Relaxed structures: Fm-3m Co2MnGe(111) on R-3m Bi2Se3(0001)

1 cell of Co2MnGe(111) on 1 of Bi2Se3(0001), with [01-1] along [1-210]; the film is strained by +3.5% and +3.5% in the plane and −3.8% along its normal. The learned potential PET-MAD placed the film on the substrate, for up to three pairs of terminations. DFT then relaxed up to 6 Å on each side of the interface, with the rest of the substrate held and the rest of the film rigid, and the same atoms of each slab alone.

The interface (6 Bi, 8 Co, 4 Ge, 4 Mn and 9 Se atoms), relaxed in r2SCAN+rVV10:
31
Lattice="4.1476 0 0 -2.0738 3.5919 0 0 0 53.76" pbc="T T F"
Se 0.008 0.007 6.996
Bi 2.08 1.204 8.535
Se 0.005 2.398 10.471
Bi 0 0 12.39
Se 2.074 1.197 13.949
Se 0 2.395 16.695
Bi 0 0 18.254
Se 2.074 1.197 20.19
Bi 0 2.395 22.125
Se 0 0 23.684
Se 2.074 1.197 26.431
Bi 0 2.395 27.989
Se 4.146 0 29.987
Bi 1.83 1.335 31.862
Se -0.135 2.467 33.699
Co 2.907 0.71 34.995
Mn 0.845 1.899 35.877
Co -1.241 3.104 36.552
Ge 2.92 0.701 37.391
Co 0.853 1.894 38.238
Mn -1.222 3.092 38.994
Co 2.923 0.699 39.794
Ge 0.846 1.897 40.641
Co -1.227 3.095 41.428
Mn 2.92 0.7 42.215
Co 0.846 1.897 43.002
Ge -1.227 3.095 43.789
Co 2.92 0.7 44.576
Mn 0.846 1.897 45.363
Co -1.227 3.095 46.15
Ge 2.92 0.7 46.937

The strained slab of Fm-3m Co2MnGe(111) alone (8 Co, 4 Ge and 4 Mn atoms), relaxed in r2SCAN+rVV10:
16
Lattice="4.1476 0 0 -2.0738 3.5919 0 0 0 25.6" pbc="T T F"
Co 2.923 0.689 6.863
Mn 0.848 1.887 7.606
Co -1.227 3.085 8.255
Ge 2.921 0.691 9.186
Co 0.848 1.887 10.009
Mn -1.225 3.084 10.743
Co 2.923 0.689 11.566
Ge 0.848 1.887 12.406
Co -1.226 3.085 13.194
Mn 2.921 0.69 13.981
Co 0.848 1.887 14.768
Ge -1.226 3.085 15.555
Co 2.921 0.69 16.342
Mn 0.848 1.887 17.129
Co -1.226 3.085 17.916
Ge 2.921 0.69 18.703

The interface (6 Bi, 8 Co, 4 Ge, 4 Mn and 9 Se atoms), relaxed in r2SCAN+rVV10:
31
Lattice="4.1476 0 0 -2.0738 3.5919 0 0 0 56" pbc="T T F"
Se 0.008 0.007 7.548
Bi 2.08 1.204 9.087
Se 0.005 2.398 11.024
Bi 0 0 12.943
Se 2.074 1.197 14.501
Se 0 2.395 17.248
Bi 0 0 18.807
Se 2.074 1.197 20.742
Bi 0 2.395 22.678
Se 0 0 24.236
Se 2.074 1.197 26.983
Bi 0 2.395 28.542
Se -2.07 3.59 30.491
Bi 2.079 1.194 32.405
Se 0.006 2.39 34.028
Ge -2.016 3.552 36.136
Co 0.069 2.348 36.586
Mn 2.133 1.157 37.47
Co -2.013 3.55 38.418
Ge 0.062 2.352 39.174
Co 2.138 1.153 39.956
Mn -2.01 3.548 40.805
Co 0.064 2.351 41.612
Ge 2.137 1.153 42.399
Co -2.01 3.548 43.186
Mn 0.064 2.351 43.973
Co 2.137 1.153 44.76
Ge -2.01 3.548 45.548
Co 0.064 2.351 46.335
Mn 2.137 1.153 47.122
Co -2.01 3.548 47.909

The strained slab of Fm-3m Co2MnGe(111) alone (8 Co, 4 Ge and 4 Mn atoms), relaxed in r2SCAN+rVV10:
16
Lattice="4.1476 0 0 -2.0738 3.5919 0 0 0 25.6" pbc="T T F"
Ge -1.829 3.425 6.858
Co 0.239 2.231 7.53
Mn 2.316 1.032 8.271
Co -1.832 3.426 9.207
Ge 0.242 2.229 9.967
Co 2.317 1.031 10.771
Mn -1.831 3.426 11.592
Co 0.244 2.228 12.406
Ge 2.317 1.031 13.194
Co -1.83 3.425 13.981
Mn 0.244 2.228 14.768
Co 2.317 1.031 15.555
Ge -1.83 3.425 16.342
Co 0.244 2.228 17.129
Mn 2.317 1.031 17.916
Co -1.83 3.425 18.703
